Relaxed surfaces of CsSr6N12 (I4/mmm)

Miller indices refer to the conventional cell with roughly a = 3.9 Å, c = 45.9 Å. A slab's termination, or an adsorbate's site, needn't be the most stable one. Unless it was free, the lattice is the bulk crystal's, which may come from another functional.

A (100) slab (6 Cs, 72 N and 36 Sr atoms), relaxed in r2SCAN+rVV10:
114
Lattice="3.788 0 0 0 45.8402 0 0 0 25.85" pbc="T T F"
Cs 0 0 7.958
N 0 15.378 8.046
N 0 16.581 8.029
N 0 29.259 8.029
N 0 30.462 8.046
N 0 10.383 8.142
N 0 35.458 8.142
N 0 9.18 8.173
Sr 0 19.048 8.162
Sr 0 26.792 8.162
N 0 36.66 8.173
Sr 0 12.9 8.368
Sr 0 32.94 8.368
N 0 2.974 8.516
N 0 4.17 8.45
Sr 0 6.681 8.538
Sr 0 39.159 8.538
N 0 41.67 8.45
N 0 42.867 8.516
Cs 1.894 22.92 9.213
N 1.894 19.929 9.715
N 1.894 25.912 9.715
N 1.894 18.615 9.846
N 1.894 27.225 9.846
Sr 1.894 16.103 9.935
Sr 1.894 29.737 9.935
N 1.894 12.319 10.017
N 1.894 13.61 9.992
N 1.894 32.23 9.992
N 1.894 33.521 10.017
N 1.894 7.342 10.138
Sr 1.894 9.831 10.09
Sr 1.894 36.01 10.09
N 1.894 38.498 10.138
N 1.894 6.053 10.203
N 1.894 39.787 10.203
Sr 1.894 3.677 10.4
Sr 1.894 42.163 10.4
Sr 0 19.197 11.674
Sr 0 26.643 11.674
Sr 0 13.002 11.94
N 0 15.508 11.894
N 0 16.76 11.852
N 0 29.08 11.852
N 0 30.332 11.894
Sr 0 32.838 11.94
N 0 9.229 12.045
N 0 10.485 12.012
N 0 35.355 12.012
N 0 36.611 12.045
Sr 0 6.721 12.113
Sr 0 39.119 12.113
N 0 2.918 12.302
N 0 4.19 12.25
N 0 41.65 12.25
N 0 42.922 12.302
Cs 0 0 12.368
N 1.894 20.002 13.55
Cs 1.894 22.92 13.484
N 1.894 25.839 13.55
N 1.894 18.73 13.601
N 1.894 27.111 13.601
Sr 1.894 16.198 13.738
Sr 1.894 29.642 13.738
N 1.894 12.435 13.839
N 1.894 13.691 13.806
N 1.894 32.149 13.806
N 1.894 33.405 13.839
Sr 1.894 9.918 13.911
Sr 1.894 35.922 13.911
N 1.894 6.16 13.999
N 1.894 7.412 13.957
N 1.894 38.428 13.957
N 1.894 39.68 13.999
Sr 1.894 3.723 14.177
Sr 1.894 42.117 14.177
Sr 0 19.243 15.452
Sr 0 26.597 15.452
N 0 16.866 15.648
N 0 28.974 15.648
N 0 15.577 15.713
N 0 30.263 15.713
N 0 10.6 15.834
Sr 0 13.089 15.76
Sr 0 32.751 15.76
N 0 35.24 15.834
Sr 0 6.817 15.916
N 0 9.31 15.859
N 0 36.531 15.859
Sr 0 39.023 15.916
N 0 4.305 16.005
N 0 41.535 16.005
N 0 2.991 16.136
N 0 42.849 16.136
Cs 0 0 16.638
Sr 1.894 16.238 17.313
N 1.894 19.946 17.335
N 1.894 25.894 17.335
Sr 1.894 29.602 17.313
N 1.894 18.749 17.401
N 1.894 27.091 17.401
Sr 1.894 10.02 17.483
Sr 1.894 35.821 17.483
Sr 1.894 3.872 17.689
N 1.894 12.537 17.709
N 1.894 13.74 17.677
N 1.894 32.1 17.677
N 1.894 33.303 17.709
Sr 1.894 41.968 17.689
N 1.894 6.339 17.822
N 1.894 7.542 17.805
N 1.894 38.298 17.805
N 1.894 39.501 17.822
Cs 1.894 22.92 17.893
